Relaxed surfaces of MgTi3O6 (R-3)

Miller indices refer to the conventional cell with roughly a = 5.2 Å, c = 14.0 Å. A slab's termination, or an adsorbate's site, needn't be the most stable one. Unless it was free, the lattice is the bulk crystal's, which may come from another functional.

A (2-1-16) slab (10 Mg, 60 O and 30 Ti atoms), relaxed in r2SCAN:
100
Lattice="8.9891 0 0 -2.9964 13.8756 0 0 0 22.1032" pbc="T T F"
O -0.167 4.612 7.305
O 2.83 11.55 7.305
O 6.007 4.623 7.426
O 0.014 11.561 7.426
O 3.13 0.311 7.474
O 2.915 4.211 7.519
O 6.127 7.249 7.474
O 5.911 11.149 7.519
Ti 1.487 5.579 7.585
Ti 4.483 12.516 7.585
Mg 4.531 5.992 7.729
Mg -1.462 12.929 7.729
O 8.81 0.029 7.776
Ti 2.996 2.169 7.81
Ti 7.565 5.913 7.846
O 2.817 6.967 7.776
Ti 5.992 9.107 7.81
Ti 1.573 12.85 7.846
O 6.06 0.12 7.913
O 0.067 7.058 7.913
Ti 5.974 3.727 9.017
Ti -0.018 10.665 9.017
O 1.555 2.508 9.083
O 4.433 2.561 9.069
O 4.552 9.445 9.083
O -1.56 9.498 9.069
Ti 7.515 0.422 9.246
O 7.46 2.467 9.169
Ti 1.523 7.36 9.246
O 1.467 9.405 9.169
Mg -0.012 3.816 9.287
Mg 2.985 10.754 9.287
O 1.456 5.319 9.496
O 4.453 12.257 9.496
Ti 3.006 4.089 9.615
O 4.589 5.216 9.636
O 7.4 5.224 9.555
Ti 6.002 11.027 9.615
O -1.404 12.154 9.636
O 1.407 12.161 9.555
O -0.109 0.652 10.796
O 6.135 0.69 10.808
O 0.143 7.628 10.808
O 2.888 7.59 10.796
O 2.984 0.487 10.913
Ti 1.495 1.712 10.875
O 5.98 7.424 10.913
Ti 4.491 8.65 10.875
Mg 4.495 1.941 11.052
Ti 5.993 5.41 11.052
Mg -1.498 8.879 11.052
Ti 0 12.348 11.052
Ti 7.494 2.17 11.229
O 6.005 3.396 11.19
Ti 1.502 9.108 11.229
O 0.012 10.334 11.19
O 0.109 3.23 11.307
O 2.854 3.192 11.296
O 5.85 10.13 11.296
O 3.105 10.168 11.307
O 4.585 5.596 12.548
O 7.397 5.604 12.467
Ti -0.009 6.731 12.489
O -1.407 12.534 12.548
O 1.404 12.542 12.467
Ti 2.987 13.669 12.489
O 1.54 5.501 12.608
O 4.536 12.439 12.608
Mg 0.012 0.066 12.816
Mg 3.008 7.004 12.816
O 1.529 1.415 12.934
Ti 1.474 3.46 12.857
O 4.525 8.353 12.934
Ti 4.47 10.398 12.857
O 4.556 1.322 13.034
O 7.434 1.375 13.02
O -1.437 8.26 13.034
O 1.441 8.313 13.02
Ti 3.015 0.155 13.087
Ti 6.011 7.093 13.087
O 2.93 3.762 14.19
O 5.926 10.7 14.19
Ti 5.993 1.713 14.294
O 0.179 3.853 14.327
Ti 4.42 4.908 14.257
Ti 0.001 8.651 14.294
O 3.176 10.791 14.327
Ti -1.572 11.845 14.257
Mg 7.455 4.828 14.374
Mg 1.462 11.766 14.374
Ti 1.509 5.242 14.518
Ti 4.506 12.179 14.518
O 5.859 3.572 14.629
O 0.082 6.609 14.584
O -0.134 10.509 14.629
O 3.078 13.547 14.584
O 5.978 6.197 14.677
O -0.014 13.135 14.677
O 3.163 6.208 14.798
O -2.83 13.146 14.798

A (2-1-16) slab with CO added as an adsorbate (1 C, 10 Mg, 61 O and 30 Ti atoms), relaxed in r2SCAN with the first 52 atoms held:
102
Lattice="8.9891 0 0 -2.9964 13.8756 0 0 0 22.1032" pbc="T T F"
O -0.167 4.612 6.055
O 2.83 11.55 6.055
O 3.13 0.311 6.224
O 6.007 4.623 6.176
O 6.127 7.249 6.224
O 0.014 11.561 6.176
O 2.915 4.211 6.269
Ti 1.487 5.579 6.335
O 5.911 11.149 6.269
Ti 4.483 12.516 6.335
O 8.81 0.029 6.526
Mg 4.531 5.992 6.479
O 2.817 6.967 6.526
Mg -1.462 12.929 6.479
Ti 2.996 2.169 6.56
Ti 7.565 5.913 6.596
Ti 5.992 9.107 6.56
Ti 1.573 12.85 6.596
O 6.06 0.12 6.663
O 0.067 7.058 6.663
O 1.555 2.508 7.833
O 4.433 2.561 7.819
Ti 5.974 3.727 7.767
O 4.552 9.445 7.833
O -1.56 9.498 7.819
Ti -0.018 10.665 7.767
O 7.46 2.467 7.919
O 1.467 9.405 7.919
Ti 7.515 0.422 7.996
Mg -0.012 3.816 8.037
Ti 1.523 7.36 7.996
Mg 2.985 10.754 8.037
O 1.456 5.319 8.246
O 4.453 12.257 8.246
O 7.4 5.224 8.305
O 1.407 12.161 8.305
Ti 3.006 4.089 8.365
O 4.589 5.216 8.386
Ti 6.002 11.027 8.365
O -1.404 12.154 8.386
O -0.109 0.652 9.546
O 2.888 7.59 9.546
O 6.135 0.69 9.558
Ti 1.495 1.712 9.625
O 0.143 7.628 9.558
Ti 4.491 8.65 9.625
O 2.984 0.487 9.663
O 5.98 7.424 9.663
Mg 4.495 1.941 9.802
Ti 5.993 5.41 9.802
Mg -1.498 8.879 9.802
Ti 0 12.348 9.802
O 6.001 3.397 9.931
O 0.025 10.339 9.905
Ti 7.481 2.169 10.036
O 2.85 3.218 10.041
Ti 1.518 9.104 9.971
O 3.128 10.15 10.046
O 5.855 10.12 10.033
O 0.077 3.245 10.059
O 1.573 12.457 11.066
O 7.403 5.61 11.199
O -1.45 12.414 11.168
Ti 2.967 13.593 11.176
O 4.575 5.577 11.271
Ti -0.004 6.75 11.253
O 4.518 12.471 11.308
O 1.541 5.527 11.374
Mg 0.071 0.101 11.543
Ti 1.461 3.5 11.571
Mg 3.011 6.984 11.569
Ti 4.501 10.391 11.603
O 1.495 1.529 11.726
O 4.525 8.339 11.692
O 4.658 1.302 11.776
O 7.334 1.363 11.767
Ti 6.017 7.081 11.834
O -1.44 8.278 11.791
O 1.457 8.325 11.771
O 2.984 3.538 12.888
Ti 4.461 4.827 12.948
O 5.958 10.753 12.909
Ti -1.476 11.987 12.897
Ti 3.157 1.258 12.961
Ti 0.005 8.763 12.993
O 3.192 10.807 13.046
Mg 1.488 11.932 13.049
O 0.202 3.873 13.091
Mg 7.458 4.802 13.078
O 5.912 3.549 13.223
Ti 4.558 12.14 13.226
O 3.059 13.483 13.24
Ti 5.9 1.65 13.255
Ti 1.452 5.294 13.32
O 0.067 6.645 13.32
O -0.072 10.613 13.287
O -0.049 13.271 13.318
O 5.953 6.137 13.408
O -2.816 13.217 13.444
O 3.171 6.068 13.541
C 4.256 1.508 14.565
O 5.288 1.654 15.224

A (2-1-16) slab with CO added as an adsorbate (1 C, 10 Mg, 61 O and 30 Ti atoms, net moment 2 μB), relaxed in r2SCAN with the first 52 atoms held:
102
Lattice="8.9891 0 0 -2.9964 13.8756 0 0 0 22.1032" pbc="T T F"
O -0.167 4.612 6.055
O 2.83 11.55 6.055
O 3.13 0.311 6.224
O 6.007 4.623 6.176
O 6.127 7.249 6.224
O 0.014 11.561 6.176
O 2.915 4.211 6.269
Ti 1.487 5.579 6.335
O 5.911 11.149 6.269
Ti 4.483 12.516 6.335
O 8.81 0.029 6.526
Mg 4.531 5.992 6.479
O 2.817 6.967 6.526
Mg -1.462 12.929 6.479
Ti 2.996 2.169 6.56
Ti 7.565 5.913 6.596
Ti 5.992 9.107 6.56
Ti 1.573 12.85 6.596
O 6.06 0.12 6.663
O 0.067 7.058 6.663
O 1.555 2.508 7.833
O 4.433 2.561 7.819
Ti 5.974 3.727 7.767
O 4.552 9.445 7.833
O -1.56 9.498 7.819
Ti -0.018 10.665 7.767
O 7.46 2.467 7.919
O 1.467 9.405 7.919
Ti 7.515 0.422 7.996
Mg -0.012 3.816 8.037
Ti 1.523 7.36 7.996
Mg 2.985 10.754 8.037
O 1.456 5.319 8.246
O 4.453 12.257 8.246
O 7.4 5.224 8.305
O 1.407 12.161 8.305
Ti 3.006 4.089 8.365
O 4.589 5.216 8.386
Ti 6.002 11.027 8.365
O -1.404 12.154 8.386
O -0.109 0.652 9.546
O 2.888 7.59 9.546
O 6.135 0.69 9.558
Ti 1.495 1.712 9.625
O 0.143 7.628 9.558
Ti 4.491 8.65 9.625
O 2.984 0.487 9.663
O 5.98 7.424 9.663
Mg 4.495 1.941 9.802
Ti 5.993 5.41 9.802
Mg -1.498 8.879 9.802
Ti 0 12.348 9.802
O 6.009 3.399 9.944
O 0.014 10.335 9.934
Ti 7.494 2.169 9.976
O 2.855 3.193 10.043
Ti 1.494 9.102 9.978
O 5.849 10.133 10.046
O 0.112 3.231 10.051
O 3.098 10.165 10.059
O 7.428 5.637 11.199
O 1.399 12.547 11.216
Ti 2.983 13.674 11.243
O 4.593 5.614 11.297
Ti -0.016 6.772 11.287
O -1.413 12.543 11.285
O 1.522 5.54 11.363
O 4.529 12.447 11.356
Mg 0.011 0.07 11.567
Ti 1.476 3.462 11.596
Mg 3.012 7.016 11.578
Ti 4.456 10.406 11.606
O 1.529 1.423 11.679
O 4.536 8.362 11.691
Ti 3.014 0.156 11.844
O 4.553 1.33 11.786
O 7.435 1.384 11.765
Ti 6.04 7.128 11.823
O -1.38 8.248 11.789
O 1.417 8.302 11.776
O 2.948 3.766 12.916
O 5.899 10.704 12.937
Ti 5.996 1.743 13.032
Ti 4.436 4.928 13.002
Ti -1.59 11.823 12.983
O 0.187 3.819 13.064
Mg 7.488 4.864 13.133
O 3.165 10.808 13.059
Mg 1.425 11.728 13.097
Ti 0.106 8.61 13.209
Ti 1.519 5.202 13.265
O 0.039 6.516 13.34
O -0.193 10.507 13.31
Ti 4.491 12.213 13.275
O 3.082 13.577 13.332
O 5.879 3.602 13.374
O 5.987 6.224 13.408
O -0.024 13.126 13.42
O 3.163 6.205 13.549
O 6.142 13.149 13.538
C 1.333 8.626 14.934
O 1.924 8.605 15.913

A (2-1-16) slab (10 Mg, 60 O and 30 Ti atoms), relaxed in r2SCAN with the first 52 atoms held:
100
Lattice="8.9891 0 0 -2.9964 13.8756 0 0 0 22.1032" pbc="T T F"
O -0.167 4.612 6.055
O 2.83 11.55 6.055
O 3.13 0.311 6.224
O 6.007 4.623 6.176
O 6.127 7.249 6.224
O 0.014 11.561 6.176
O 2.915 4.211 6.269
Ti 1.487 5.579 6.335
O 5.911 11.149 6.269
Ti 4.483 12.516 6.335
O 8.81 0.029 6.526
Mg 4.531 5.992 6.479
O 2.817 6.967 6.526
Mg -1.462 12.929 6.479
Ti 2.996 2.169 6.56
Ti 7.565 5.913 6.596
Ti 5.992 9.107 6.56
Ti 1.573 12.85 6.596
O 6.06 0.12 6.663
O 0.067 7.058 6.663
O 1.555 2.508 7.833
O 4.433 2.561 7.819
Ti 5.974 3.727 7.767
O 4.552 9.445 7.833
O -1.56 9.498 7.819
Ti -0.018 10.665 7.767
O 7.46 2.467 7.919
O 1.467 9.405 7.919
Ti 7.515 0.422 7.996
Mg -0.012 3.816 8.037
Ti 1.523 7.36 7.996
Mg 2.985 10.754 8.037
O 1.456 5.319 8.246
O 4.453 12.257 8.246
O 7.4 5.224 8.305
O 1.407 12.161 8.305
Ti 3.006 4.089 8.365
O 4.589 5.216 8.386
Ti 6.002 11.027 8.365
O -1.404 12.154 8.386
O -0.109 0.652 9.546
O 2.888 7.59 9.546
O 6.135 0.69 9.558
Ti 1.495 1.712 9.625
O 0.143 7.628 9.558
Ti 4.491 8.65 9.625
O 2.984 0.487 9.663
O 5.98 7.424 9.663
Mg 4.495 1.941 9.802
Ti 5.993 5.41 9.802
Mg -1.498 8.879 9.802
Ti 0 12.348 9.802
O 6.001 3.403 9.937
O 0.01 10.33 9.906
Ti 7.482 2.158 9.989
O 0.085 3.249 10.045
O 2.843 3.214 10.045
Ti 1.511 9.115 9.978
O 5.852 10.121 10.036
O 3.119 10.151 10.049
O 1.496 12.454 11.113
O 7.404 5.606 11.215
O -1.449 12.421 11.205
Ti 2.924 13.618 11.208
O 4.56 5.545 11.282
Ti -0.024 6.781 11.272
O 4.52 12.444 11.323
O 1.511 5.537 11.383
Mg 0.052 0.031 11.494
Ti 1.448 3.526 11.58
Mg 3.001 6.971 11.558
Ti 4.483 10.395 11.606
O 1.434 1.519 11.703
O 4.516 8.324 11.698
O 4.631 1.33 11.782
O 7.415 1.347 11.753
Ti 5.997 7.064 11.834
O -1.452 8.267 11.792
O 1.444 8.316 11.777
Ti 3.031 1.18 12.748
O 2.986 3.447 12.89
O 5.951 10.762 12.932
Ti -1.519 11.96 12.92
Ti 4.438 4.786 12.963
Ti -0.007 8.768 13.012
O 3.178 10.82 13.045
Ti 6.089 1.621 13.126
O 0.173 3.858 13.114
Mg 7.427 4.785 13.099
Mg 1.466 11.936 13.075
Ti 4.535 12.174 13.234
Ti 1.411 5.286 13.326
O 0.043 6.635 13.338
O -0.095 10.636 13.321
O 5.874 3.491 13.385
O 5.926 6.097 13.409
O -0.045 13.337 13.417
O 3.046 13.514 13.371
O -2.831 13.231 13.458
O 3.151 6.003 13.562

A (2-1-16) slab (10 Mg, 60 O and 30 Ti atoms), relaxed in HSE06+D4 with the first 52 atoms held:
100
Lattice="8.9891 0 0 -2.9964 13.8756 0 0 0 22.1032" pbc="T T F"
O -0.167 4.612 6.055
O 2.83 11.55 6.055
O 3.13 0.311 6.224
O 6.007 4.623 6.176
O 6.127 7.249 6.224
O 0.014 11.561 6.176
O 2.915 4.211 6.269
Ti 1.487 5.579 6.335
O 5.911 11.149 6.269
Ti 4.483 12.516 6.335
O 8.81 0.029 6.526
Mg 4.531 5.992 6.479
O 2.817 6.967 6.526
Mg -1.462 12.929 6.479
Ti 2.996 2.169 6.56
Ti 7.565 5.913 6.596
Ti 5.992 9.107 6.56
Ti 1.573 12.85 6.596
O 6.06 0.12 6.663
O 0.067 7.058 6.663
O 1.555 2.508 7.833
O 4.433 2.561 7.819
Ti 5.974 3.727 7.767
O 4.552 9.445 7.833
O -1.56 9.498 7.819
Ti -0.018 10.665 7.767
O 7.46 2.467 7.919
O 1.467 9.405 7.919
Ti 7.515 0.422 7.996
Mg -0.012 3.816 8.037
Ti 1.523 7.36 7.996
Mg 2.985 10.754 8.037
O 1.456 5.319 8.246
O 4.453 12.257 8.246
O 7.4 5.224 8.305
O 1.407 12.161 8.305
Ti 3.006 4.089 8.365
O 4.589 5.216 8.386
Ti 6.002 11.027 8.365
O -1.404 12.154 8.386
O -0.109 0.652 9.546
O 2.888 7.59 9.546
O 6.135 0.69 9.558
Ti 1.495 1.712 9.625
O 0.143 7.628 9.558
Ti 4.491 8.65 9.625
O 2.984 0.487 9.663
O 5.98 7.424 9.663
Mg 4.495 1.941 9.802
Ti 5.993 5.41 9.802
Mg -1.498 8.879 9.802
Ti 0 12.348 9.802
O 6.031 3.39 9.887
O 0.038 10.328 9.887
Ti 7.5 2.154 9.986
O 0.087 3.207 10.038
O 2.842 3.185 10.025
Ti 1.507 9.092 9.986
O 3.083 10.144 10.038
O 5.838 10.123 10.025
O 7.372 5.591 11.189
Ti -0.011 6.721 11.227
O 1.379 12.529 11.189
Ti 2.985 13.658 11.227
O 4.567 5.592 11.28
O -1.426 12.53 11.28
O 1.542 5.494 11.373
O 4.539 12.431 11.373
Mg 0.007 0.046 11.539
Mg 3.004 6.983 11.539
O 1.492 1.457 11.623
Ti 1.483 3.468 11.606
O 4.488 8.395 11.623
Ti 4.479 10.406 11.606
O 4.597 1.341 11.736
O 7.431 1.406 11.724
O -1.395 8.279 11.736
O 1.439 8.344 11.724
Ti 3.013 0.159 11.851
Ti 6.01 7.097 11.851
O 2.937 3.767 12.897
O 5.933 10.705 12.897
Ti 5.963 1.724 13.017
O 0.194 3.875 13.026
Ti 4.427 4.913 12.975
Ti -0.03 8.662 13.017
O 3.191 10.813 13.026
Ti -1.565 11.85 12.975
Mg 7.437 4.79 13.062
Mg 1.444 11.728 13.062
Ti 1.507 5.293 13.323
O 0.067 6.65 13.306
Ti 4.503 12.231 13.323
O 3.063 13.588 13.306
O 5.841 3.561 13.369
O 5.952 6.124 13.415
O -0.152 10.499 13.369
O -0.041 13.062 13.415
O 3.188 6.2 13.52
O -2.805 13.138 13.52

A (2-1-16) slab with CO added as an adsorbate (1 C, 10 Mg, 61 O and 30 Ti atoms), relaxed in HSE06+D4 with the first 52 atoms held:
102
Lattice="8.9891 0 0 -2.9964 13.8756 0 0 0 22.1032" pbc="T T F"
O -0.167 4.612 6.055
O 2.83 11.55 6.055
O 3.13 0.311 6.224
O 6.007 4.623 6.176
O 6.127 7.249 6.224
O 0.014 11.561 6.176
O 2.915 4.211 6.269
Ti 1.487 5.579 6.335
O 5.911 11.149 6.269
Ti 4.483 12.516 6.335
O 8.81 0.029 6.526
Mg 4.531 5.992 6.479
O 2.817 6.967 6.526
Mg -1.462 12.929 6.479
Ti 2.996 2.169 6.56
Ti 7.565 5.913 6.596
Ti 5.992 9.107 6.56
Ti 1.573 12.85 6.596
O 6.06 0.12 6.663
O 0.067 7.058 6.663
O 1.555 2.508 7.833
O 4.433 2.561 7.819
Ti 5.974 3.727 7.767
O 4.552 9.445 7.833
O -1.56 9.498 7.819
Ti -0.018 10.665 7.767
O 7.46 2.467 7.919
O 1.467 9.405 7.919
Ti 7.515 0.422 7.996
Mg -0.012 3.816 8.037
Ti 1.523 7.36 7.996
Mg 2.985 10.754 8.037
O 1.456 5.319 8.246
O 4.453 12.257 8.246
O 7.4 5.224 8.305
O 1.407 12.161 8.305
Ti 3.006 4.089 8.365
O 4.589 5.216 8.386
Ti 6.002 11.027 8.365
O -1.404 12.154 8.386
O -0.109 0.652 9.546
O 2.888 7.59 9.546
O 6.135 0.69 9.558
Ti 1.495 1.712 9.625
O 0.143 7.628 9.558
Ti 4.491 8.65 9.625
O 2.984 0.487 9.663
O 5.98 7.424 9.663
Mg 4.495 1.941 9.802
Ti 5.993 5.41 9.802
Mg -1.498 8.879 9.802
Ti 0 12.348 9.802
O 6.017 3.385 9.887
O 0.059 10.328 9.884
Ti 7.48 2.161 10.032
O 0.055 3.214 10.043
O 2.817 3.189 10.022
Ti 1.522 9.106 9.984
O 3.108 10.131 10.035
O 5.831 10.107 10.027
O 1.594 12.461 11.042
O -1.448 12.394 11.144
O 7.378 5.59 11.183
Ti -0.005 6.756 11.237
Ti 2.97 13.573 11.155
O 4.548 5.58 11.262
O 4.499 12.501 11.302
O 1.547 5.533 11.431
Mg 0.069 0.073 11.505
Ti 1.468 3.535 11.586
Mg 2.992 6.977 11.55
Ti 4.52 10.364 11.611
O 4.667 1.3 11.742
O 7.33 1.398 11.732
O 1.465 1.539 11.655
O -1.417 8.299 11.743
O 1.46 8.382 11.721
O 4.489 8.378 11.665
Ti 6.015 7.08 11.85
O 3.018 3.484 12.824
Ti 3.158 1.29 12.897
Ti 4.45 4.831 12.918
O 5.939 10.759 12.869
Ti -1.45 12.013 12.87
Mg 7.408 4.716 12.993
Ti -0.028 8.785 12.969
O 3.209 10.838 12.996
Mg 1.481 11.93 13.012
O 0.201 3.945 13.103
Ti 5.883 1.629 13.219
O 5.87 3.491 13.178
O 3.037 13.514 13.204
O 0.078 6.794 13.314
O -0.082 10.634 13.282
Ti 4.559 12.183 13.266
O -0.065 13.254 13.265
Ti 1.416 5.369 13.424
O 5.919 6.031 13.392
O -2.799 13.218 13.399
O 3.188 6.032 13.546
C 4.222 1.488 14.513
O 5.246 1.612 15.167

A (2-1-16) slab with H2O added as an adsorbate (2 H, 10 Mg, 61 O and 30 Ti atoms, net moment 2 μB), relaxed in r2SCAN+U with the first 34 atoms held:
103
Lattice="9.0499 0 0 -3.0166 13.9145 0 0 0 22.1397" pbc="T T F"
O -0.193 4.58 6.018
O 2.822 11.538 6.02
O 6.061 4.671 6.099
O 0.026 11.636 6.098
O 3.146 0.304 6.201
O 2.993 4.132 6.215
Ti 1.494 5.474 6.155
O 6.157 7.252 6.201
O 6.001 11.076 6.223
Ti 4.512 12.425 6.156
Ti 3.065 2.163 6.53
Mg 4.559 5.977 6.467
O 2.809 6.896 6.525
Ti 6.079 9.109 6.537
Mg -1.466 12.949 6.474
O 5.828 13.849 6.52
O 6.07 0.094 6.632
Ti 7.599 5.904 6.559
O 0.034 7.05 6.635
Ti 1.568 12.864 6.56
Ti 6.036 3.672 7.659
Ti 0.002 10.631 7.656
Ti 7.538 0.359 7.944
O 7.565 2.392 7.938
O 1.571 2.458 7.856
O 4.395 2.539 7.894
Ti 1.503 7.314 7.949
O 1.529 9.349 7.944
O 4.584 9.414 7.86
O -1.634 9.493 7.893
Mg -0.01 3.817 8.01
Mg 3.006 10.776 8.015
O 1.435 5.28 8.166
O 4.451 12.242 8.167
O 7.468 5.188 8.251
O 1.435 12.152 8.259
Ti 3.009 4.1 8.397
O 4.668 5.195 8.368
Ti 6.019 11.039 8.386
O -1.379 12.158 8.367
O 2.927 7.622 9.398
O -0.118 0.635 9.553
O 6.158 0.684 9.554
Ti 1.48 1.7 9.582
O 0.159 7.637 9.575
Ti 4.451 8.594 9.57
O 2.951 0.507 9.747
Mg 4.495 1.969 9.803
Ti 6.038 5.416 9.781
O 5.969 7.488 9.782
Mg -1.506 8.92 9.835
Ti -0.022 12.345 9.765
Ti 7.528 2.184 9.946
O 6.077 3.361 9.919
Ti 1.517 9.081 9.95
O 0.077 10.322 9.903
O 0.087 3.193 10.062
O 2.8 3.174 10.083
O 3.194 10.121 10.126
O 5.875 10.16 10.103
Ti 2.956 13.745 11.223
O 7.402 5.723 11.253
Ti 0.043 6.8 11.309
O 1.283 12.66 11.293
O 1.432 5.472 11.412
O 4.758 5.654 11.373
O -1.425 12.624 11.362
Mg 9.011 0.061 11.538
O 4.486 12.516 11.488
Ti 4.598 10.523 11.614
O 1.478 1.423 11.699
Ti 1.433 3.512 11.661
O 4.538 1.376 11.799
O 7.435 1.392 11.769
O -1.427 8.318 11.841
O 1.439 8.401 11.78
Ti 2.977 0.295 11.9
Ti 6.083 7.228 11.927
O 4.59 8.484 11.868
O 2.974 3.828 12.915
Mg 3.011 7.932 12.899
Ti 6.026 1.84 13.039
Ti 4.441 4.983 13.009
O 5.913 10.869 13.092
Ti -1.611 11.93 13.058
O 0.156 3.878 13.18
Mg 7.53 4.954 13.16
Ti 0.105 8.744 13.221
Mg 1.374 12.002 13.193
Ti 1.516 5.259 13.328
O 3.101 10.953 13.289
O 5.905 3.679 13.422
O 0.062 6.661 13.39
O -0.196 10.68 13.432
O 2.977 13.703 13.417
O 6.016 6.347 13.495
Ti 4.53 12.511 13.51
O -0.103 13.342 13.487
O -2.854 13.324 13.59
O 3.216 6.215 13.783
H 2.86 10.215 13.893
O 1.936 8.838 14.325
H 1.976 8.465 15.206

A (2-1-16) slab with H2O added as an adsorbate (2 H, 10 Mg, 61 O and 30 Ti atoms, net moment 2 μB), relaxed in r2SCAN+U with the first 34 atoms held:
103
Lattice="9.0499 0 0 -3.0166 13.9145 0 0 0 22.1397" pbc="T T F"
O -0.193 4.58 6.018
O 2.822 11.538 6.02
O 6.061 4.671 6.099
O 0.026 11.636 6.098
O 3.146 0.304 6.201
O 2.993 4.132 6.215
Ti 1.494 5.474 6.155
O 6.157 7.252 6.201
O 6.001 11.076 6.223
Ti 4.512 12.425 6.156
Ti 3.065 2.163 6.53
Mg 4.559 5.977 6.467
O 2.809 6.896 6.525
Ti 6.079 9.109 6.537
Mg -1.466 12.949 6.474
O 5.828 13.849 6.52
O 6.07 0.094 6.632
Ti 7.599 5.904 6.559
O 0.034 7.05 6.635
Ti 1.568 12.864 6.56
Ti 6.036 3.672 7.659
Ti 0.002 10.631 7.656
Ti 7.538 0.359 7.944
O 7.565 2.392 7.938
O 1.571 2.458 7.856
O 4.395 2.539 7.894
Ti 1.503 7.314 7.949
O 1.529 9.349 7.944
O 4.584 9.414 7.86
O -1.634 9.493 7.893
Mg -0.01 3.817 8.01
Mg 3.006 10.776 8.015
O 1.435 5.28 8.166
O 4.451 12.242 8.167
O 7.463 5.188 8.254
O 1.431 12.151 8.256
Ti 3.001 4.094 8.388
O 4.657 5.195 8.372
Ti 6.02 11.05 8.381
O -1.381 12.157 8.364
O 2.937 7.602 9.537
O -0.102 0.64 9.554
O 6.175 0.69 9.565
Ti 1.481 1.677 9.571
O 0.142 7.647 9.562
Ti 4.51 8.646 9.581
O 2.956 0.524 9.726
Mg 4.504 1.967 9.811
Ti 6.021 5.418 9.774
O 5.988 7.493 9.756
Mg -1.512 8.932 9.828
Ti -0.02 12.369 9.763
O 6.081 3.365 9.919
O 0.051 10.33 9.911
Ti 7.536 2.19 9.961
Ti 1.498 9.144 9.958
O 0.108 3.194 10.071
O 2.796 3.193 10.098
O 3.128 10.162 10.078
O 5.829 10.163 10.097
Ti 2.991 13.714 11.23
O 7.337 5.724 11.258
Ti -0.005 6.79 11.266
O 1.288 12.665 11.264
O 4.649 5.7 11.377
O -1.398 12.643 11.362
O 1.557 5.58 11.452
Mg 3.025 7.013 11.532
O 4.549 12.515 11.454
Mg 9.034 0.067 11.575
O 1.505 1.441 11.697
Ti 1.465 3.538 11.676
O 1.456 8.351 11.717
O 4.54 8.413 11.719
Ti 4.494 10.492 11.655
O 4.545 1.382 11.796
O 7.474 1.417 11.768
O -1.424 8.342 11.827
Ti 3.002 0.282 11.928
Ti 6.088 7.28 11.942
Ti 6.034 1.807 13.037
O 2.995 3.882 13.012
O 5.984 10.782 12.991
Ti -1.605 11.889 13.04
O 0.185 3.974 13.122
Ti 4.453 4.998 13.065
Mg 7.508 4.956 13.145
Ti 0.179 8.756 13.178
O 3.169 10.915 13.185
Mg 1.449 11.949 13.168
O 5.909 3.68 13.407
Ti 1.518 5.39 13.444
O 0.024 6.735 13.376
O -0.134 10.652 13.422
O 3.005 13.711 13.357
O 6.015 6.353 13.489
Ti 4.521 12.36 13.458
O -0.053 13.319 13.483
O 3.195 6.355 13.618
O -2.844 13.235 13.597
H 2.56 9.571 13.982
H 2.533 8.029 14.274
O 2.003 8.845 14.393

A (2-1-16) slab with NH3 added as an adsorbate (3 H, 10 Mg, 1 N, 60 O and 30 Ti atoms, net moment 2 μB), relaxed in r2SCAN+U with the first 34 atoms held:
104
Lattice="9.0499 0 0 -3.0166 13.9145 0 0 0 22.1397" pbc="T T F"
O -0.193 4.58 6.018
O 2.822 11.538 6.02
O 6.061 4.671 6.099
O 0.026 11.636 6.098
O 3.146 0.304 6.201
O 2.993 4.132 6.215
Ti 1.494 5.474 6.155
O 6.157 7.252 6.201
O 6.001 11.076 6.223
Ti 4.512 12.425 6.156
Ti 3.065 2.163 6.53
Mg 4.559 5.977 6.467
O 2.809 6.896 6.525
Ti 6.079 9.109 6.537
Mg -1.466 12.949 6.474
O 5.828 13.849 6.52
O 6.07 0.094 6.632
Ti 7.599 5.904 6.559
O 0.034 7.05 6.635
Ti 1.568 12.864 6.56
Ti 6.036 3.672 7.659
Ti 0.002 10.631 7.656
Ti 7.538 0.359 7.944
O 7.565 2.392 7.938
O 1.571 2.458 7.856
O 4.395 2.539 7.894
Ti 1.503 7.314 7.949
O 1.529 9.349 7.944
O 4.584 9.414 7.86
O -1.634 9.493 7.893
Mg -0.01 3.817 8.01
Mg 3.006 10.776 8.015
O 1.435 5.28 8.166
O 4.451 12.242 8.167
O 7.464 5.19 8.255
O 1.432 12.146 8.254
Ti 3 4.091 8.391
O 4.653 5.196 8.369
Ti 6.016 11.049 8.389
O -1.381 12.154 8.364
O -0.093 0.644 9.549
O 6.183 0.687 9.576
Ti 1.489 1.672 9.568
O 0.151 7.645 9.577
O 2.921 7.603 9.555
Ti 4.504 8.637 9.577
O 2.966 0.522 9.721
O 5.98 7.481 9.73
Mg 4.516 1.958 9.81
Ti 6.018 5.41 9.763
Mg -1.52 8.918 9.807
Ti -0.017 12.367 9.759
O 6.083 3.365 9.92
O 0.047 10.323 9.922
Ti 7.544 2.189 9.964
Ti 1.509 9.151 9.96
O 0.117 3.197 10.068
O 2.798 3.194 10.1
O 3.129 10.158 10.071
O 5.817 10.154 10.098
O 7.344 5.707 11.248
O 1.309 12.664 11.241
Ti 3.034 13.685 11.24
Ti -0.003 6.751 11.25
O 4.652 5.698 11.371
O -1.38 12.643 11.361
O 1.574 5.596 11.462
O 4.596 12.559 11.466
Mg 0.003 0.077 11.586
Mg 3.022 7.043 11.579
O 1.527 1.441 11.692
Ti 1.465 3.535 11.678
O 4.54 8.405 11.699
Ti 4.486 10.517 11.684
O 4.557 1.39 11.797
O 7.515 1.45 11.771
O -1.473 8.341 11.793
O 1.464 8.393 11.773
Ti 3.032 0.281 11.922
Ti 6.039 7.243 11.925
Ti 6.055 1.808 13.019
O 2.995 3.855 13.009
Ti 0.018 8.77 13.024
O 6.01 10.801 13.037
Ti -1.596 11.916 13.046
O 0.205 4.002 13.131
Ti 4.445 4.961 13.056
Mg 7.51 4.956 13.14
O 3.207 10.965 13.106
Mg 1.462 11.901 13.113
O 5.922 3.683 13.42
O 0.005 6.761 13.353
O -0.114 10.637 13.435
O 3.029 13.749 13.365
Ti 1.533 5.43 13.463
O 6.019 6.354 13.483
Ti 4.541 12.386 13.548
O -0.01 13.303 13.478
O 3.224 6.308 13.625
O -2.802 13.268 13.605
N 4.365 12.041 15.792
H 4.216 11.054 15.968
H 3.606 12.553 16.228
H 5.221 12.317 16.258
